Relaxed structures from a DFT study of Te on As's site in GaAlAs2 (P-4m2)

They can include metastable forms and reference structures, such as a clean host or a free molecule. Learned potentials proposed many of the starting structures, and made any amorphous part.

A periodic cell (Al12As23Ga12Te, charge +1), relaxed in r2SCAN:
48
Lattice="-4.0142 -8.0284 -5.6691 4.0142 -8.0284 5.6691 -8.0284 4.0142 5.6691" pbc="T T T"
Al -6.184 -6.036 -2.724
As -2.042 -12.046 -1.466
As -6.024 -8.067 -1.404
As -2 -8.064 -1.404
As -6.026 -4 -1.407
As -1.994 -3.997 -1.406
Ga -4.012 -8.033 0.01
Ga -8.029 -4.031 0.02
Ga -4.007 -4.033 0.002
Te -0.001 -14.068 1.393
As -4.022 -10.045 1.415
As -0.013 -10.027 1.424
As -8.015 -6.041 1.415
As -3.996 -6.029 1.416
As 0.002 -6.039 1.418
As -7.995 -2.01 1.408
As -4.008 -2.029 1.415
As 0.003 -2.036 1.425
Al -6.032 -10.045 2.814
Al -2.027 -10.04 2.83
Al -10.021 -6.017 2.808
Al -6.002 -6.013 2.815
Al -1.997 -6.029 2.834
Al -6 -2.016 2.837
Al -2.013 -2.021 2.826
Al -9.875 -2.016 2.947
As -5.984 -12.062 4.209
As 1.967 -8.055 4.194
As -5.984 -8.029 4.206
As -2.005 -8.038 4.236
As -6.018 -4.023 4.236
As -2.009 -4.022 4.234
As -6.021 -0.01 4.238
Ga -8.028 -7.858 5.513
Ga -8.032 3.803 5.506
Ga -0.006 -8.067 5.662
Ga -4.001 -8.028 5.664
Ga -8.011 -4.016 5.668
Ga -4.013 -4.028 5.654
Ga -0.012 -4.008 5.659
Ga -8.01 -0.025 5.677
Ga -4.026 -0.019 5.67
As -0.019 -6.038 7.047
As -4.009 -6.029 7.075
As -4.015 -2.027 7.076
Al -6.017 -6.05 8.465
Al -2.004 -6.048 8.479
Al -6.013 -2.019 8.477

A periodic cell (Al12As23Ga12Te, charge -1), relaxed in r2SCAN:
48
Lattice="-4.0142 -8.0284 -5.6691 4.0142 -8.0284 5.6691 -8.0284 4.0142 5.6691" pbc="T T T"
Al -6.137 -5.992 -2.762
As -2.026 -12.027 -1.448
As -6.03 -8.03 -1.413
As -1.983 -8.038 -1.419
As -6.001 -3.977 -1.402
As -1.984 -4.018 -1.384
Ga 0.012 -8.084 0.026
Ga -8.033 -8.027 0.015
Ga -4 -8.008 -0.018
Ga -8.011 -3.96 0.009
Ga -3.989 -3.996 0.01
Ga 0.014 -4.102 0.067
Te -0.014 -14.168 1.351
As -3.984 -10.008 1.396
As -0.002 -6.104 1.446
As -8.028 -5.993 1.409
As -4.006 -6.009 1.421
As -0.006 -2.075 1.442
As -8.004 -1.96 1.438
As -4.009 -1.987 1.428
As 0.059 -10.062 1.461
Al -5.991 -9.994 2.806
Al -1.982 -10.025 2.822
Al -10.048 -6.016 2.813
Al -6.022 -5.979 2.821
Al 2.005 -6.032 2.844
Al -1.99 -2.003 2.828
Al -2.006 -6.028 2.852
Al -9.955 -1.987 2.915
Al -6.002 -1.969 2.851
As -5.946 -11.91 4.247
As -6.018 -7.988 4.205
As -2.027 -8.035 4.25
As -6.031 -3.987 4.237
As -2.004 -4.002 4.234
As 1.931 -7.97 4.271
As -6.018 0.011 4.272
Ga -8.011 2.816 4.788
Ga -8.036 -7.931 5.602
Ga -4.011 -4 5.637
Ga -4.029 -7.999 5.652
Ga -0.03 -7.993 5.691
Ga -0.004 -4.018 5.681
As -4.01 -5.986 7.035
As -0.086 -6.008 7.135
As -4.011 -2.007 7.096
Al -5.924 -5.984 8.576
Al -2.112 -5.949 8.597

A periodic cell (Al12As23Ga12Te, atomic moments summing to 0.4 μB), relaxed in r2SCAN:
48
Lattice="-4.0142 -8.0284 -5.6691 4.0142 -8.0284 5.6691 -8.0284 4.0142 5.6691" pbc="T T T"
Al -6.129 -6.012 -2.757
As -2.033 -12.033 -1.458
As -6.032 -8.038 -1.406
As -1.989 -8.036 -1.414
As -6.005 -3.992 -1.403
As -1.99 -3.997 -1.397
Ga 0.011 -8.062 0.016
Ga -4.004 -8.019 -0.009
Ga 0.01 -4.071 0.036
Ga -8 -3.985 0.028
Ga -3.993 -4.01 0.013
Te -0.001 -14.18 1.33
As 0.011 -10.059 1.428
As -4 -10.024 1.397
As -0.008 -6.075 1.428
As -8.023 -6.009 1.416
As -4.004 -6.019 1.419
As -8.001 -1.977 1.435
As -4.008 -2 1.425
As -0.009 -2.09 1.467
Al -6.004 -9.996 2.806
Al -2.006 -10.036 2.826
Al -10.03 -6.008 2.823
Al -6.012 -5.991 2.823
Al -2.005 -6.029 2.845
Al -2.014 -2.01 2.849
Al -9.939 -1.99 2.919
Al -6 -1.985 2.854
As -5.914 -11.988 4.191
As -6.005 -8 4.217
As -2.019 -8.037 4.243
As 1.914 -8.015 4.195
As -6.021 -4.002 4.247
As -2.013 -4.017 4.243
As -6.025 0.016 4.26
Ga -8.015 3.274 5.123
Ga -8.04 -7.926 5.571
Ga -4.012 -8.008 5.667
Ga -0.023 -8.024 5.682
Ga -4.011 -4.017 5.663
Ga -0.007 -4.015 5.666
Ga -4.024 0 5.681
As -4.014 -6.007 7.08
As -0.036 -6.025 7.09
As -4.012 -2.009 7.09
Al -5.998 -6.021 8.509
Al -2.036 -6 8.529
Al -6.025 -2.001 8.484

A periodic cell (Al24As47Ga24Te, atomic moments summing to 0.6 μB), relaxed in r2SCAN:
96
Lattice="8.0284 0 -11.3381 4.0142 12.0426 -5.6691 8.0284 4.0142 11.3381" pbc="T T T"
As 10.035 8.031 -12.765
As 10.03 12.006 -12.735
As 14.06 12.004 -12.729
Ga 12.04 8.032 -11.348
Ga 12.043 12.042 -11.319
Te 8.032 2.016 -9.92
As 12.051 6.03 -9.917
As 8.028 6.054 -9.902
As 8.033 10.024 -9.909
As 12.044 10.03 -9.912
As 16.052 14.033 -9.916
Al 10.05 6.01 -8.511
Al 10.037 10.025 -8.504
Al 14.051 10.024 -8.501
Al 14.056 14.039 -8.499
Al 10.206 1.994 -8.378
As 6.01 4.029 -7.058
As 10.047 4.027 -7.058
As 6.024 8.018 -7.1
As 10.031 8.015 -7.101
As 14.044 8.02 -7.091
As 6.052 12.025 -7.115
As 10.033 12.034 -7.095
As 14.05 12.034 -7.095
Ga 12.064 4.004 -5.651
Ga 8.029 8.018 -5.684
Ga 12.037 8.011 -5.677
Ga 8.044 12.019 -5.664
Ga 12.041 12.03 -5.684
Ga 16.052 12.031 -5.679
Ga 8.03 4.002 -5.649
As 12.03 10.029 -4.263
As 12.053 14.036 -4.251
As 16.046 14.037 -4.251
As 4.014 1.989 -4.246
As 8.028 2.003 -4.231
As 4.018 6.014 -4.244
As 8.029 6.023 -4.245
As 12.048 6.018 -4.238
As 4.019 9.977 -4.239
As 8.036 10.019 -4.248
As 16.055 10.035 -4.246
Al 14.058 6.015 -2.851
Al 14.031 10.046 -2.862
Al 6.013 1.995 -2.833
Al 6.022 6.014 -2.836
Al 10.039 6.01 -2.836
Al 6.035 10.017 -2.841
Al 10.042 10.025 -2.835
Al 10.066 14.042 -2.829
Al 14.046 14.04 -2.833
Al 18.05 14.037 -2.849
As 2.048 4.019 -1.452
As 14.007 8.036 -1.452
As 6.025 4.006 -1.428
As 10.034 4.006 -1.422
As 14.021 3.996 -1.45
As 6.018 8.023 -1.424
As 10.026 8.02 -1.427
As 10.039 12.034 -1.424
As 14.042 12.034 -1.424
Ga 16.055 8.22 -0.153
Ga 4.035 4.028 0.005
Ga 8.027 3.995 -0.003
Ga 12.031 3.998 0.002
Ga 8.022 8.012 -0.002
Ga 12.021 8.047 0.002
Ga 8.051 12.009 0.018
Ga 12.04 12.043 -0.004
Ga 16.051 12.054 -0.014
Ga 16.039 16.031 0.007
As 4.053 2.004 1.411
As 8.015 6.008 1.418
As 12.01 6.024 1.41
As 8.029 10.012 1.434
As 12.036 10.045 1.427
As 12.041 14.047 1.427
Al 6.024 6.012 2.839
Al 10.007 6.014 2.833
Al 10.03 10.015 2.839
Al 14.038 10.025 2.829
Al 10.027 14.021 2.818
Al 14.055 14.025 2.818
Al 13.884 6.011 2.956
As 10.032 4.009 4.243
As 10.032 12.027 4.24
As 6.026 4.008 4.251
As 10.026 8.016 4.253
Ga 12.044 15.85 5.536
Ga 12.042 11.997 5.643
Ga 8.03 4.006 5.664
Ga 8.018 8.028 5.666
Ga 12.018 8.014 5.686
As 8.033 6.017 7.083
Al 10.035 6.012 8.486
Al 10.042 10.049 8.486

A periodic cell (Al24As47Ga24Te, charge +1), relaxed in r2SCAN:
96
Lattice="8.0284 0 -11.3381 4.0142 12.0426 -5.6691 8.0284 4.0142 11.3381" pbc="T T T"
As 10.035 8.032 -12.765
As 10.027 12.018 -12.734
As 14.06 12.014 -12.734
Ga 12.041 8.036 -11.346
Ga 12.044 12.045 -11.319
Te 8.032 2.006 -9.932
As 12.047 6.032 -9.919
As 8.03 6.065 -9.902
As 8.034 10.033 -9.915
As 12.044 10.032 -9.915
As 16.046 14.04 -9.925
Al 10.052 6.026 -8.506
Al 10.04 10.035 -8.502
Al 14.05 10.032 -8.502
Al 14.051 14.047 -8.498
Al 10.203 2.006 -8.382
As 6.011 4.037 -7.064
As 10.045 4.038 -7.061
As 6.022 8.023 -7.098
As 10.034 8.028 -7.093
As 14.045 8.028 -7.091
As 6.053 12.03 -7.121
As 10.033 12.043 -7.094
As 14.048 12.04 -7.095
Ga 8.028 8.022 -5.678
Ga 12.04 8.024 -5.673
Ga 8.041 12.024 -5.661
Ga 12.041 12.046 -5.678
Ga 16.052 12.032 -5.678
Ga 8.028 4.007 -5.648
Ga 12.062 4.019 -5.648
As 12.03 10.038 -4.264
As 16.054 10.033 -4.251
As 12.052 14.048 -4.255
As 16.051 14.038 -4.254
As 4.013 2.004 -4.246
As 8.027 2.004 -4.237
As 4.021 6.019 -4.245
As 8.032 6.023 -4.248
As 12.043 6.027 -4.239
As 4.014 9.987 -4.234
As 8.037 10.024 -4.248
Al 14.034 10.055 -2.863
Al 6.015 2.007 -2.831
Al 6.028 6.02 -2.834
Al 10.036 6.021 -2.83
Al 14.058 6.021 -2.849
Al 6.038 10.027 -2.839
Al 10.041 10.032 -2.833
Al 10.063 14.049 -2.829
Al 14.049 14.049 -2.837
Al 18.047 14.046 -2.842
As 14.02 3.999 -1.451
As 14.021 8.043 -1.454
As 2.039 4.026 -1.45
As 6.021 4.014 -1.423
As 10.034 4.014 -1.422
As 6.019 8.027 -1.425
As 10.033 8.026 -1.42
As 10.038 12.039 -1.425
As 14.046 12.043 -1.427
Ga 16.057 8.233 -0.14
Ga 4.029 4.03 0.008
Ga 8.026 4.012 -0.002
Ga 12.029 3.997 0.005
Ga 8.023 8.022 -0.003
Ga 12.031 8.043 0.002
Ga 8.049 12.022 0.015
Ga 12.041 12.041 -0.007
Ga 16.054 12.068 -0.016
Ga 16.036 16.049 0.013
As 4.051 2.005 1.41
As 8.014 6.017 1.415
As 12.005 6.021 1.408
As 8.029 10.02 1.427
As 12.032 10.039 1.421
As 12.04 14.048 1.414
Al 6.02 6.023 2.838
Al 10.006 6.02 2.835
Al 10.03 10.03 2.839
Al 14.032 10.036 2.827
Al 10.025 14.028 2.81
Al 14.052 14.03 2.812
Al 13.885 6.021 2.951
As 6.021 4.015 4.247
As 10.034 4.013 4.243
As 10.032 8.025 4.248
As 10.033 12.039 4.243
Ga 12.045 15.85 5.53
Ga 8.028 4.011 5.661
Ga 8.021 8.032 5.663
Ga 12.02 8.03 5.685
Ga 12.042 12.011 5.653
As 8.026 6.021 7.08
Al 10.026 6.021 8.485
Al 10.04 10.054 8.482

A periodic cell (Al24As47Ga24Te, charge -1), relaxed in r2SCAN:
96
Lattice="8.0284 0 -11.3381 4.0142 12.0426 -5.6691 8.0284 4.0142 11.3381" pbc="T T T"
Al 10.035 6.028 -14.159
As 10.022 8.039 -12.757
As 10.015 12.019 -12.737
As 14.05 12.02 -12.744
Ga 8.031 8.04 -11.324
Ga 12.037 8.038 -11.35
Ga 8.018 12.002 -11.301
Ga 12.034 12.044 -11.332
Te 8.023 1.838 -10.023
As 8.02 6.04 -9.892
As 12.037 6.031 -9.918
As 7.98 10.008 -9.881
As 12.037 10.034 -9.911
As 16.094 14.03 -9.884
Al 6.011 6.031 -8.49
Al 10.039 6.026 -8.496
Al 10.014 10.039 -8.514
Al 14.05 10.037 -8.502
Al 14.067 14.048 -8.504
Al 10.105 2.015 -8.424
As 6.02 4.031 -7.071
As 10.042 4.033 -7.058
As 6.012 8.016 -7.068
As 10.027 8.037 -7.095
As 14.049 8.033 -7.083
As 10.073 12.036 -7.081
As 14.068 12.043 -7.087
As 6.118 12.109 -7.084
Ga 4.013 3.98 -5.659
Ga 8.019 8.018 -5.672
Ga 12.029 8.027 -5.677
Ga 12.069 12.039 -5.665
Ga 16.074 12.031 -5.67
Ga 8.068 12.059 -5.668
Ga 8.027 4.015 -5.644
Ga 12.051 3.998 -5.63
Ga 4.015 7.963 -5.608
As 4.017 1.99 -4.251
As 8.025 10.035 -4.257
As 16.057 14.052 -4.255
As 8.03 2.004 -4.232
As 4.011 5.95 -4.216
As 8.028 6.024 -4.224
As 12.039 6.035 -4.25
As 4.014 9.988 -4.214
As 12.039 10.032 -4.247
As 16.058 10.03 -4.237
As 12.047 14.038 -4.228
Al 2.021 2.009 -2.834
Al 6.015 1.996 -2.826
Al 6.017 6.001 -2.815
Al 10.041 6.017 -2.82
Al 14.034 6.032 -2.831
Al 6.013 10.021 -2.845
Al 10.023 10.027 -2.842
Al 14.047 10.049 -2.838
Al 14.063 14.05 -2.83
Al 18.07 14.044 -2.847
Al 10.047 14.054 -2.807
As 2.003 4.024 -1.424
As 6.005 3.998 -1.402
As 10 4.008 -1.411
As 13.949 4.08 -1.421
As 6.029 8.021 -1.418
As 10.035 8.028 -1.412
As 14.032 8.051 -1.427
As 10.019 12.027 -1.426
As 14.061 12.042 -1.423
Ga 3.997 4.011 0.015
Ga 8.007 3.995 0.013
Ga 12.004 4.032 0.006
Ga 8.025 8.012 0.011
Ga 12.038 8.048 0.017
Ga 16.047 8.128 -0.042
Ga 8.023 12.047 0.017
Ga 12.039 12.056 -0.028
As 4.036 2.012 1.447
As 8.02 6.007 1.436
As 12.019 6.037 1.438
As 8.029 10.026 1.423
As 12.033 10.059 1.429
As 12.039 14.049 1.377
Al 6.01 6.027 2.841
Al 10.025 6.022 2.852
Al 13.97 6.025 2.914
Al 10.025 10.039 2.852
Al 10.107 14.081 2.898
Al 13.966 14.083 2.905
As 6.015 4.029 4.259
As 10.046 4.014 4.251
As 10.033 8.026 4.258
As 10.048 12.029 4.269
Ga 12.043 14.896 4.804
Ga 8.032 4.012 5.656
Ga 8.029 8.023 5.683
As 8.027 6.014 7.102

A periodic cell (Al12As23Ga12Te, charge +1), relaxed in HSE06:
48
Lattice="-4.0142 -8.0284 -5.6691 4.0142 -8.0284 5.6691 -8.0284 4.0142 5.6691" pbc="T T T"
Al -6.184 -6.036 -2.724
As -2.042 -12.046 -1.466
As -6.024 -8.067 -1.404
As -2 -8.064 -1.404
As -6.026 -4 -1.407
As -1.994 -3.997 -1.406
Ga -4.012 -8.033 0.01
Ga -8.029 -4.031 0.02
Ga -4.007 -4.033 0.002
Te -0.001 -14.068 1.393
As -4.022 -10.045 1.415
As -0.013 -10.027 1.424
As -8.015 -6.041 1.415
As -3.996 -6.029 1.416
As 0.002 -6.039 1.418
As -7.995 -2.01 1.408
As -4.008 -2.029 1.415
As 0.003 -2.036 1.425
Al -6.032 -10.045 2.814
Al -2.027 -10.04 2.83
Al -10.021 -6.017 2.808
Al -6.002 -6.013 2.815
Al -1.997 -6.029 2.834
Al -6 -2.016 2.837
Al -2.013 -2.021 2.826
Al -9.875 -2.016 2.947
As -5.984 -12.062 4.209
As 1.967 -8.055 4.194
As -5.984 -8.029 4.206
As -2.005 -8.038 4.236
As -6.018 -4.023 4.236
As -2.009 -4.022 4.234
As -6.021 -0.01 4.238
Ga -8.028 -7.858 5.513
Ga -8.032 3.803 5.506
Ga -0.006 -8.067 5.662
Ga -4.001 -8.028 5.664
Ga -8.011 -4.016 5.668
Ga -4.013 -4.028 5.654
Ga -0.012 -4.008 5.659
Ga -8.01 -0.025 5.677
Ga -4.026 -0.019 5.67
As -0.019 -6.038 7.047
As -4.009 -6.029 7.075
As -4.015 -2.027 7.076
Al -6.017 -6.05 8.465
Al -2.004 -6.048 8.479
Al -6.013 -2.019 8.477

A periodic cell (Al12As23Ga12Te, net moment 1 μB), relaxed in HSE06:
48
Lattice="-4.0142 -8.0284 -5.6691 4.0142 -8.0284 5.6691 -8.0284 4.0142 5.6691" pbc="T T T"
Al -6.116 -6.008 -2.771
As -2.024 -12.038 -1.449
As -6.022 -8.028 -1.409
As -1.99 -8.022 -1.421
As -6.016 -3.993 -1.406
As -1.984 -3.998 -1.398
Ga 0.01 -8.057 0.015
Ga -4 -8.014 -0.007
Ga 0.011 -4.058 0.039
Ga -8.006 -3.991 0.033
Ga -3.996 -4.014 0.003
Te -0.008 -14.219 1.308
As 0.015 -10.053 1.429
As -3.999 -10.022 1.401
As -0.01 -6.068 1.428
As -8.019 -6.017 1.422
As -4.006 -6.014 1.419
As -8.012 -1.976 1.432
As -4.008 -2.012 1.426
As -0.002 -2.077 1.476
Al -6.011 -9.994 2.801
Al -2.003 -10.034 2.827
Al -10.023 -6.008 2.833
Al -6.01 -5.999 2.83
Al -2.008 -6.033 2.845
Al -6.005 -1.982 2.848
Al -9.961 -1.982 2.902
Al -2.014 -2.006 2.852
As -5.922 -11.981 4.195
As -6.01 -8.009 4.225
As 1.919 -8.01 4.197
As -6.027 -3.999 4.237
As -2.013 -4.019 4.24
As -2.018 -8.038 4.25
As -6.026 0.015 4.261
Ga -8.016 3.262 5.117
Ga -8.037 -7.939 5.594
Ga -4.016 -8.001 5.672
Ga -0.019 -8.03 5.687
Ga -4.017 -4.022 5.655
Ga -0.006 -4.011 5.667
Ga -4.019 -0.002 5.676
As -4.006 -6.001 7.09
As -0.031 -6.023 7.085
As -4.015 -2.014 7.082
Al -5.994 -6.02 8.512
Al -2.028 -5.998 8.535
Al -6.024 -1.999 8.482

A periodic cell (Al12As23Ga12Te, charge -1), relaxed in HSE06:
48
Lattice="-4.0142 -8.0284 -5.6691 4.0142 -8.0284 5.6691 -8.0284 4.0142 5.6691" pbc="T T T"
Al -6.118 -5.991 -2.777
As -2.023 -12.032 -1.443
As -6.025 -8.021 -1.413
As -1.979 -8.028 -1.425
As -6.005 -3.98 -1.402
As -1.977 -4.013 -1.389
Ga 0.012 -8.08 0.031
Ga -3.994 -8.005 -0.018
Ga -8.014 -3.962 0.015
Ga -3.986 -4.002 0.004
Ga 0.012 -4.086 0.07
Te -0.016 -14.222 1.312
As -3.982 -10.009 1.393
As -0.003 -6.095 1.446
As -8.028 -6 1.411
As -4.007 -6.009 1.423
As -8.015 -1.957 1.438
As -4.007 -1.991 1.423
As 0.062 -10.062 1.461
As -0.005 -2.062 1.457
Al -5.992 -9.995 2.802
Al -1.981 -10.027 2.82
Al -10.043 -6.016 2.821
Al -6.023 -5.987 2.825
Al 2.006 -6.028 2.84
Al -6.003 -1.97 2.846
Al -1.996 -2 2.834
Al -2.006 -6.031 2.853
Al -9.979 -1.981 2.901
As -6.03 -7.997 4.211
As -6.035 -3.988 4.232
As -2.005 -4.004 4.234
As -5.95 -11.903 4.253
As -2.023 -8.039 4.251
As 1.937 -7.959 4.273
As -6.024 0.011 4.269
Ga -8.012 2.842 4.81
Ga -4.031 -7.997 5.647
Ga -8.042 -7.943 5.619
Ga -4.015 -4.008 5.633
Ga -0.025 -7.989 5.694
Ga -0.004 -4.021 5.682
Ga -4.019 -0.003 5.68
As -4.004 -5.991 7.042
As -0.08 -6.008 7.137
As -4.01 -2.015 7.091
Al -5.919 -5.975 8.579
Al -2.11 -5.945 8.605

A periodic cell (Al12As23Ga12Te, net moment 1 μB), relaxed in HSE06:
48
Lattice="-4.0142 -8.0284 -5.6691 4.0142 -8.0284 5.6691 -8.0284 4.0142 5.6691" pbc="T T T"
Al -6.181 -6.031 -2.724
As -2.036 -12.043 -1.466
As -6.004 -8.068 -1.412
As -1.976 -8.063 -1.403
As -6.017 -4 -1.405
As -1.989 -3.998 -1.408
Ga -4.018 -12.036 0.004
Ga -3.989 -8.035 0.018
Ga -8.015 -4.033 0.03
Ga -4.001 -4.029 0.01
Te -0.001 -14.051 1.381
As -4.01 -10.045 1.413
As 0.004 -10.022 1.425
As -8.01 -6.048 1.401
As -3.996 -6.026 1.408
As 0.004 -6.028 1.418
As 0.013 -2.059 1.424
As -7.995 -2.004 1.397
As -4 -2.034 1.411
Al -6.027 -10.053 2.812
Al -2.011 -10.045 2.83
Al -10.009 -6.015 2.812
Al -6.002 -6.008 2.812
Al -1.998 -6.027 2.835
Al -5.997 -2.025 2.831
Al -2.002 -2.029 2.828
Al -9.877 -2.017 2.943
As -5.968 -12.064 4.206
As 1.997 -8.053 4.203
As -5.982 -8.029 4.196
As -1.987 -8.04 4.231
As -6.003 -4.025 4.237
As -1.998 -4.026 4.238
As -6.013 -0.014 4.226
Ga -8.023 -7.834 5.52
Ga -8.003 3.802 5.534
Ga 0.019 -8.068 5.67
Ga -3.993 -8.025 5.658
Ga -7.985 -4.01 5.687
Ga -4 -4.028 5.666
Ga -8.003 -0.029 5.675
Ga -4.013 -0.022 5.664
As -0.018 -6.038 7.044
As -4.007 -6.034 7.065
As -4.014 -2.025 7.071
Al -6.001 -6.043 8.477
Al -2.004 -6.043 8.479
Al -6.009 -2.022 8.485

A periodic cell (Al12As23Ga12Te, charge +1), relaxed in DD-RSH-CAM:
48
Lattice="-4.0142 -8.0284 -5.6691 4.0142 -8.0284 5.6691 -8.0284 4.0142 5.6691" pbc="T T T"
Al -6.182 -6.036 -2.724
As -2.044 -12.046 -1.474
As -6.026 -8.068 -1.412
As -1.997 -8.065 -1.411
As -6.024 -4.001 -1.414
As -1.996 -3.997 -1.414
Ga -4.013 -8.029 0.008
Ga -8.03 -4.028 0.018
Ga -4.007 -4.035 0.006
Te -0.001 -14.065 1.397
As -4.022 -10.042 1.419
As -0.014 -10.029 1.434
As -8.015 -6.038 1.419
As -3.996 -6.031 1.426
As 0.002 -6.036 1.421
As -7.995 -2.012 1.418
As -4.008 -2.026 1.419
As 0.003 -2.038 1.435
Al -6.03 -10.045 2.814
Al -2.028 -10.041 2.83
Al -10.019 -6.017 2.808
Al -6.004 -6.014 2.814
Al -1.996 -6.029 2.833
Al -5.998 -2.016 2.837
Al -2.014 -2.022 2.826
Al -9.877 -2.017 2.947
As -5.986 -12.062 4.201
As 1.969 -8.056 4.187
As -5.981 -8.03 4.199
As -2.007 -8.038 4.228
As -6.02 -4.024 4.228
As -2.007 -4.023 4.227
As -6.018 -0.01 4.232
Ga -8.029 -7.855 5.511
Ga -8.032 3.801 5.51
Ga -0.007 -8.064 5.66
Ga -4.001 -8.03 5.668
Ga -8.01 -4.019 5.672
Ga -4.013 -4.025 5.652
Ga -0.012 -4.01 5.663
Ga -8.01 -0.022 5.675
Ga -4.025 -0.022 5.674
As -4.009 -6.027 7.079
As -0.019 -6.04 7.057
As -4.015 -2.029 7.086
Al -6.015 -6.05 8.464
Al -2.006 -6.049 8.479
Al -6.015 -2.02 8.477

A periodic cell (Al12As23Ga12Te, net moment 1 μB), relaxed in DD-RSH-CAM:
48
Lattice="-4.0142 -8.0284 -5.6691 4.0142 -8.0284 5.6691 -8.0284 4.0142 5.6691" pbc="T T T"
Al -6.115 -6.01 -2.777
As -2.022 -12.039 -1.453
As -6.019 -8.025 -1.414
As -1.993 -8.019 -1.427
As -6.02 -3.995 -1.414
As -1.982 -3.999 -1.405
Ga 0.009 -8.057 0.014
Ga -3.999 -8.016 -0.005
Ga 0.011 -4.052 0.042
Ga -8.007 -3.995 0.036
Ga -3.997 -4.013 -0.001
Te -0.01 -14.245 1.302
As 0.015 -10.056 1.432
As -3.999 -10.025 1.41
As -0.011 -6.067 1.432
As -8.018 -6.022 1.43
As -4.006 -6.012 1.421
As -8.014 -1.974 1.432
As -4.008 -2.017 1.435
As -0.003 -2.068 1.486
Al -6.014 -9.991 2.8
Al -2 -10.034 2.827
Al -10.021 -6.007 2.836
Al -6.008 -5.999 2.831
Al -2.01 -6.034 2.845
Al -6.008 -1.983 2.848
Al -9.965 -1.982 2.896
Al -2.015 -2.003 2.855
As -5.923 -11.976 4.191
As -6.012 -8.009 4.221
As -2.013 -8.038 4.247
As 1.921 -8.006 4.192
As -6.026 -3.999 4.233
As -2.015 -4.02 4.234
As -6.029 0.016 4.255
Ga -8.016 3.275 5.127
Ga -8.036 -7.95 5.598
Ga -4.015 -7.997 5.671
Ga -0.016 -8.034 5.69
Ga -4.017 -4.025 5.656
Ga -0.007 -4.009 5.664
Ga -4.02 0 5.672
As -4.005 -6.002 7.101
As -0.031 -6.021 7.087
As -4.015 -2.013 7.082
Al -5.996 -6.018 8.514
Al -2.025 -5.995 8.537
Al -6.022 -1.996 8.479

A periodic cell (Al12As23Ga12Te, charge -1), relaxed in DD-RSH-CAM:
48
Lattice="-4.0142 -8.0284 -5.6691 4.0142 -8.0284 5.6691 -8.0284 4.0142 5.6691" pbc="T T T"
Al -2.013 -10.029 -2.844
Al -6.114 -5.993 -2.781
As -2.022 -12.032 -1.448
As -6.025 -8.019 -1.418
As -1.979 -8.026 -1.43
As -6.007 -3.983 -1.411
As -1.978 -4.013 -1.398
Ga 0.012 -8.083 0.032
Ga -3.993 -8.005 -0.018
Ga -8.015 -3.965 0.015
Ga -3.987 -4.003 0.002
Ga 0.012 -4.081 0.069
Te -0.017 -14.241 1.307
As -3.982 -10.01 1.398
As -8.029 -6.001 1.417
As -4.008 -6.009 1.429
As -8.016 -1.958 1.442
As -4.007 -1.994 1.429
As 0.062 -10.068 1.467
As -0.004 -6.095 1.45
As -0.006 -2.055 1.468
Al -5.993 -9.99 2.8
Al -1.981 -10.028 2.821
Al -6.023 -5.986 2.826
Al 2.007 -6.024 2.838
Al -6.004 -1.969 2.846
Al -1.997 -1.998 2.838
Al -2.007 -6.03 2.854
Al -9.984 -1.982 2.896
As -5.956 -11.898 4.248
As -6.028 -7.996 4.207
As -2.02 -8.039 4.247
As -6.035 -3.987 4.227
As -2.005 -4.005 4.23
As 1.943 -7.954 4.269
As -6.026 0.014 4.262
Ga -8.011 2.848 4.821
Ga -8.041 -7.953 5.621
Ga -4.029 -7.995 5.649
Ga -4.015 -4.009 5.633
Ga -0.022 -7.992 5.696
Ga -0.004 -4.021 5.681
Ga -4.021 -0.002 5.678
As -4.004 -5.989 7.052
As -0.078 -6.008 7.141
As -4.011 -2.014 7.093
Al -5.923 -5.974 8.578
Al -2.104 -5.943 8.605

A periodic cell (Al12As23Ga12Te, net moment 1 μB), relaxed in DD-RSH-CAM:
48
Lattice="-4.0142 -8.0284 -5.6691 4.0142 -8.0284 5.6691 -8.0284 4.0142 5.6691" pbc="T T T"
Al -6.179 -6.031 -2.724
As -2.038 -12.043 -1.474
As -6.007 -8.068 -1.42
As -1.974 -8.063 -1.41
As -6.014 -4 -1.412
As -1.992 -3.999 -1.416
Ga -4.018 -12.039 0.008
Ga -3.99 -8.031 0.015
Ga -8.016 -4.03 0.027
Ga -4.001 -4.031 0.014
Te -0.002 -14.048 1.385
As -4.01 -10.042 1.417
As 0.004 -10.024 1.435
As -8.01 -6.045 1.405
As -3.996 -6.028 1.418
As 0.004 -6.025 1.422
As 0.013 -2.061 1.434
As -7.995 -2.006 1.408
As -4 -2.031 1.415
Al -6.025 -10.053 2.812
Al -2.013 -10.046 2.83
Al -10.007 -6.015 2.812
Al -6.004 -6.009 2.811
Al -1.996 -6.027 2.835
Al -5.995 -2.025 2.831
Al -2.004 -2.03 2.828
Al -9.879 -2.018 2.943
As -5.97 -12.065 4.198
As 1.999 -8.054 4.196
As -5.98 -8.03 4.19
As -1.989 -8.041 4.223
As -6.005 -4.025 4.229
As -1.996 -4.027 4.231
As -6.011 -0.014 4.219
Ga -8.024 -7.83 5.517
Ga -8.002 3.8 5.538
Ga 0.019 -8.065 5.668
Ga -3.992 -8.027 5.662
Ga -7.984 -4.012 5.691
Ga -4 -4.025 5.664
Ga -8.004 -0.026 5.672
Ga -4.013 -0.025 5.668
As -4.007 -6.031 7.069
As -0.018 -6.04 7.054
As -4.014 -2.027 7.081
Al -5.999 -6.043 8.477
Al -2.006 -6.044 8.479
Al -6.011 -2.023 8.485
